Relaxed structures from a DFT study of atomic H adsorbed on Ir(211) precovered with 3.7 N per nm²

They can include metastable forms and reference structures, such as a clean host or a free molecule. Learned potentials proposed many of the starting structures, and made any amorphous part.

A slab (HIr72N4), relaxed in rev-vdW-DF2 with the first 36 atoms held:
77
Lattice="10.5678 0 0 -2.1136 10.3543 0 0 0 22.5" pbc="T T F"
Ir 9.511 0.863 6
Ir 7.397 2.589 6
Ir 5.284 4.314 6
Ir 3.17 6.04 6
Ir 1.057 7.766 6
Ir -1.057 9.492 6
Ir 3.523 0 6.788
Ir 1.409 1.726 6.788
Ir -0.705 3.451 6.788
Ir 7.75 5.177 6.788
Ir 5.636 6.903 6.788
Ir 3.523 8.629 6.788
Ir 5.988 0.863 7.575
Ir 3.875 2.589 7.575
Ir 1.761 4.314 7.575
Ir -0.352 6.04 7.575
Ir 8.102 7.766 7.575
Ir 5.988 9.492 7.575
Ir 0 0 8.363
Ir 8.454 1.726 8.363
Ir 6.341 3.451 8.363
Ir 4.227 5.177 8.363
Ir 2.114 6.903 8.363
Ir 0 8.629 8.363
Ir 2.466 0.863 9.151
Ir 0.352 2.589 9.151
Ir 8.806 4.314 9.151
Ir 6.693 6.04 9.151
Ir 4.579 7.766 9.151
Ir 2.466 9.492 9.151
Ir 7.045 0 9.938
Ir 4.932 1.726 9.938
Ir 2.818 3.451 9.938
Ir 0.705 5.177 9.938
Ir -1.409 6.903 9.938
Ir 7.045 8.629 9.938
Ir 9.499 0.844 10.723
Ir 7.379 2.572 10.691
Ir 5.274 4.298 10.703
Ir 3.152 6.028 10.703
Ir 1.048 7.752 10.694
Ir -1.069 9.474 10.713
Ir 1.403 1.72 11.433
Ir 5.613 6.879 11.449
Ir 9.854 3.425 11.497
Ir 7.743 5.157 11.485
Ir 3.505 8.613 11.474
Ir 1.385 10.338 11.469
Ir 3.874 2.597 12.246
Ir -0.327 6.067 12.22
Ir 5.986 0.867 12.292
Ir 1.758 4.306 12.294
Ir 8.096 7.76 12.296
Ir 5.991 9.504 12.256
Ir 8.411 1.744 13.086
Ir 6.339 3.457 13.103
Ir 4.238 5.189 13.097
Ir 0.034 8.592 13.102
Ir 8.425 10.306 13.129
Ir 2.137 6.936 13.154
Ir 2.5 0.828 13.839
Ir 8.742 4.242 13.836
Ir 6.642 6.039 13.766
Ir 4.572 7.74 13.758
Ir 2.466 9.511 13.786
Ir 0.369 2.589 13.864
Ir 6.985 0.028 14.635
Ir 4.978 1.686 14.637
Ir 2.842 3.551 14.638
Ir 0.724 5.141 14.581
Ir 9.098 6.932 14.568
N 0.757 0.882 14.694
Ir 7.058 8.525 14.653
H 1.893 6.464 14.859
N -1.047 5.233 15.366
N 4.054 2.807 15.787
N 6.114 9.646 15.767

A slab (HIr72N4), relaxed in rev-vdW-DF2 with the first 36 atoms held:
77
Lattice="10.5678 0 0 -2.1136 10.3543 0 0 0 22.5" pbc="T T F"
Ir 9.511 0.863 6
Ir 7.397 2.589 6
Ir 5.284 4.314 6
Ir 3.17 6.04 6
Ir 1.057 7.766 6
Ir -1.057 9.492 6
Ir 3.523 0 6.788
Ir 1.409 1.726 6.788
Ir -0.705 3.451 6.788
Ir 7.75 5.177 6.788
Ir 5.636 6.903 6.788
Ir 3.523 8.629 6.788
Ir 5.988 0.863 7.575
Ir 3.875 2.589 7.575
Ir 1.761 4.314 7.575
Ir -0.352 6.04 7.575
Ir 8.102 7.766 7.575
Ir 5.988 9.492 7.575
Ir 0 0 8.363
Ir 8.454 1.726 8.363
Ir 6.341 3.451 8.363
Ir 4.227 5.177 8.363
Ir 2.114 6.903 8.363
Ir 0 8.629 8.363
Ir 2.466 0.863 9.151
Ir 0.352 2.589 9.151
Ir 8.806 4.314 9.151
Ir 6.693 6.04 9.151
Ir 4.579 7.766 9.151
Ir 2.466 9.492 9.151
Ir 7.045 0 9.938
Ir 4.932 1.726 9.938
Ir 2.818 3.451 9.938
Ir 0.705 5.177 9.938
Ir -1.409 6.903 9.938
Ir 7.045 8.629 9.938
Ir 9.493 0.846 10.7
Ir 7.388 2.58 10.702
Ir 5.271 4.292 10.701
Ir 3.152 6.021 10.71
Ir 1.044 7.753 10.698
Ir -1.07 9.468 10.706
Ir 1.387 1.703 11.446
Ir 5.617 6.88 11.449
Ir 9.848 3.451 11.474
Ir 7.751 5.166 11.473
Ir 3.508 8.616 11.483
Ir 1.403 10.333 11.485
Ir 6.017 0.883 12.23
Ir 3.874 2.583 12.277
Ir 1.756 4.327 12.267
Ir -0.335 6.051 12.264
Ir 8.105 7.765 12.275
Ir 5.979 9.501 12.278
Ir 0.007 0.008 13.083
Ir 8.459 1.736 13.123
Ir 6.346 3.454 13.133
Ir 4.229 5.183 13.09
Ir 2.104 6.915 13.108
Ir 0.005 8.616 13.102
Ir 0.344 2.518 13.749
Ir 2.417 0.88 13.765
Ir 8.754 4.257 13.813
Ir 6.619 6.011 13.75
Ir 4.61 7.724 13.771
Ir 2.405 9.428 13.831
Ir 4.878 1.768 14.553
Ir 2.883 3.408 14.633
Ir 4.968 10.321 14.583
Ir 0.739 5.193 14.709
Ir 9.131 7.007 14.719
Ir 7.043 8.665 14.663
N 9.485 5.207 15.343
N 5.316 0.08 15.353
H 6.301 10.064 15.64
N 2.074 4.529 15.819
N 8.296 8.143 15.917

A slab (HIr72N4), relaxed in rev-vdW-DF2 with the first 36 atoms held:
77
Lattice="10.5678 0 0 -2.1136 10.3543 0 0 0 22.5" pbc="T T F"
Ir 9.511 0.863 6
Ir 7.397 2.589 6
Ir 5.284 4.314 6
Ir 3.17 6.04 6
Ir 1.057 7.766 6
Ir -1.057 9.492 6
Ir 3.523 0 6.788
Ir 1.409 1.726 6.788
Ir -0.705 3.451 6.788
Ir 7.75 5.177 6.788
Ir 5.636 6.903 6.788
Ir 3.523 8.629 6.788
Ir 5.988 0.863 7.575
Ir 3.875 2.589 7.575
Ir 1.761 4.314 7.575
Ir -0.352 6.04 7.575
Ir 8.102 7.766 7.575
Ir 5.988 9.492 7.575
Ir 0 0 8.363
Ir 8.454 1.726 8.363
Ir 6.341 3.451 8.363
Ir 4.227 5.177 8.363
Ir 2.114 6.903 8.363
Ir 0 8.629 8.363
Ir 2.466 0.863 9.151
Ir 0.352 2.589 9.151
Ir 8.806 4.314 9.151
Ir 6.693 6.04 9.151
Ir 4.579 7.766 9.151
Ir 2.466 9.492 9.151
Ir 7.045 0 9.938
Ir 4.932 1.726 9.938
Ir 2.818 3.451 9.938
Ir 0.705 5.177 9.938
Ir -1.409 6.903 9.938
Ir 7.045 8.629 9.938
Ir 9.494 0.843 10.708
Ir 7.387 2.579 10.703
Ir 5.276 4.303 10.706
Ir 3.155 6.021 10.707
Ir 1.047 7.755 10.706
Ir -1.064 9.479 10.703
Ir 1.403 1.7 11.457
Ir 9.84 3.44 11.457
Ir 7.741 5.172 11.487
Ir 5.629 6.881 11.46
Ir 3.502 8.617 11.461
Ir 1.405 10.345 11.487
Ir 5.99 0.89 12.241
Ir 3.904 2.591 12.236
Ir -0.356 6.069 12.236
Ir 8.128 7.773 12.242
Ir 1.752 4.303 12.281
Ir 5.98 9.482 12.289
Ir -0.001 -0.001 13.109
Ir 8.453 1.725 13.109
Ir 6.335 3.439 13.148
Ir 4.219 5.174 13.121
Ir 2.112 6.895 13.121
Ir -0.012 8.621 13.148
Ir 0.317 2.546 13.742
Ir 4.543 7.721 13.749
Ir 2.375 0.803 13.837
Ir 8.765 4.213 13.837
Ir 6.601 5.976 13.834
Ir 2.421 9.389 13.834
Ir 4.903 1.711 14.587
Ir 2.764 3.505 14.556
Ir 0.767 5.135 14.556
Ir 9.149 6.874 14.587
Ir 7.019 8.67 14.587
Ir 4.973 10.338 14.585
N 3.084 1.81 15.374
N -0.958 5.111 15.374
N 7.336 6.96 15.368
N 3.235 10.306 15.371
H 6.466 10.079 15.525

A slab (HIr72N4), relaxed in rev-vdW-DF2 with the first 36 atoms held:
77
Lattice="10.5678 0 0 -2.1136 10.3543 0 0 0 22.5" pbc="T T F"
Ir 9.511 0.863 6
Ir 7.397 2.589 6
Ir 5.284 4.314 6
Ir 3.17 6.04 6
Ir 1.057 7.766 6
Ir -1.057 9.492 6
Ir 3.523 0 6.788
Ir 1.409 1.726 6.788
Ir -0.705 3.451 6.788
Ir 7.75 5.177 6.788
Ir 5.636 6.903 6.788
Ir 3.523 8.629 6.788
Ir 5.988 0.863 7.575
Ir 3.875 2.589 7.575
Ir 1.761 4.314 7.575
Ir -0.352 6.04 7.575
Ir 8.102 7.766 7.575
Ir 5.988 9.492 7.575
Ir 0 0 8.363
Ir 8.454 1.726 8.363
Ir 6.341 3.451 8.363
Ir 4.227 5.177 8.363
Ir 2.114 6.903 8.363
Ir 0 8.629 8.363
Ir 2.466 0.863 9.151
Ir 0.352 2.589 9.151
Ir 8.806 4.314 9.151
Ir 6.693 6.04 9.151
Ir 4.579 7.766 9.151
Ir 2.466 9.492 9.151
Ir 7.045 0 9.938
Ir 4.932 1.726 9.938
Ir 2.818 3.451 9.938
Ir 0.705 5.177 9.938
Ir -1.409 6.903 9.938
Ir 7.045 8.629 9.938
Ir 9.502 0.844 10.702
Ir 7.384 2.572 10.706
Ir 5.269 4.303 10.696
Ir 3.155 6.022 10.708
Ir 1.043 7.753 10.707
Ir -1.07 9.476 10.706
Ir 1.405 1.701 11.466
Ir 9.845 3.436 11.47
Ir 7.743 5.153 11.47
Ir 5.61 6.892 11.463
Ir 3.515 8.608 11.474
Ir 1.396 10.352 11.464
Ir 3.899 2.602 12.24
Ir -0.336 6.061 12.224
Ir 5.994 9.52 12.24
Ir 5.978 0.853 12.284
Ir 1.747 4.306 12.287
Ir 8.098 7.75 12.28
Ir 10.556 0.001 13.116
Ir 8.471 1.722 13.092
Ir 6.327 3.464 13.086
Ir 4.239 5.167 13.12
Ir 0.004 8.644 13.136
Ir 2.139 6.923 13.152
Ir 2.409 0.796 13.819
Ir 0.322 2.558 13.761
Ir 8.74 4.24 13.838
Ir 6.667 6.002 13.755
Ir 4.549 7.714 13.826
Ir 2.421 9.456 13.754
Ir 2.786 3.489 14.55
Ir 0.718 5.139 14.581
Ir 9.107 6.933 14.558
Ir 7.105 8.599 14.55
Ir 7.079 0.067 14.723
Ir 4.996 1.763 14.717
H 1.916 6.409 14.865
N 3.152 1.788 15.352
N -1.046 5.229 15.367
N 5.366 8.625 15.368
N 6.421 1.39 15.832

A slab (HIr72N4), relaxed in rev-vdW-DF2 with the first 36 atoms held:
77
Lattice="10.5678 0 0 -2.1136 10.3543 0 0 0 22.5" pbc="T T F"
Ir 9.511 0.863 6
Ir 7.397 2.589 6
Ir 5.284 4.314 6
Ir 3.17 6.04 6
Ir 1.057 7.766 6
Ir -1.057 9.492 6
Ir 3.523 0 6.788
Ir 1.409 1.726 6.788
Ir -0.705 3.451 6.788
Ir 7.75 5.177 6.788
Ir 5.636 6.903 6.788
Ir 3.523 8.629 6.788
Ir 5.988 0.863 7.575
Ir 3.875 2.589 7.575
Ir 1.761 4.314 7.575
Ir -0.352 6.04 7.575
Ir 8.102 7.766 7.575
Ir 5.988 9.492 7.575
Ir 0 0 8.363
Ir 8.454 1.726 8.363
Ir 6.341 3.451 8.363
Ir 4.227 5.177 8.363
Ir 2.114 6.903 8.363
Ir 0 8.629 8.363
Ir 2.466 0.863 9.151
Ir 0.352 2.589 9.151
Ir 8.806 4.314 9.151
Ir 6.693 6.04 9.151
Ir 4.579 7.766 9.151
Ir 2.466 9.492 9.151
Ir 7.045 0 9.938
Ir 4.932 1.726 9.938
Ir 2.818 3.451 9.938
Ir 0.705 5.177 9.938
Ir -1.409 6.903 9.938
Ir 7.045 8.629 9.938
Ir 9.499 0.853 10.707
Ir 7.386 2.571 10.72
Ir 5.262 4.299 10.699
Ir 3.161 6.028 10.71
Ir 1.046 7.748 10.704
Ir -1.071 9.469 10.7
Ir 9.858 3.448 11.44
Ir 1.38 1.704 11.475
Ir 7.737 5.15 11.484
Ir 5.614 6.889 11.481
Ir 3.511 8.603 11.474
Ir 1.397 10.333 11.473
Ir 1.76 4.325 12.245
Ir 8.105 7.775 12.243
Ir 5.998 0.867 12.251
Ir 3.875 2.591 12.293
Ir -0.35 6.037 12.302
Ir 5.985 9.491 12.303
Ir 8.424 1.688 13.131
Ir 6.304 3.473 13.088
Ir 4.234 5.179 13.095
Ir 2.118 6.918 13.094
Ir 0.012 8.641 13.112
Ir -2.094 10.318 13.078
Ir 2.463 0.863 13.784
Ir 0.384 2.555 13.839
Ir 6.676 6.004 13.772
Ir 4.57 7.752 13.847
Ir 2.429 9.468 13.761
Ir 8.792 4.368 13.87
Ir 4.866 1.747 14.635
Ir 2.862 3.403 14.632
Ir 0.716 5.294 14.636
Ir -1.363 6.875 14.636
Ir 6.995 8.661 14.634
Ir 4.94 10.272 14.645
N 9.208 2.654 14.68
H 4.224 7.308 15.349
N 6.103 1.017 15.776
N 1.947 4.538 15.766
N 8.252 7.961 15.776
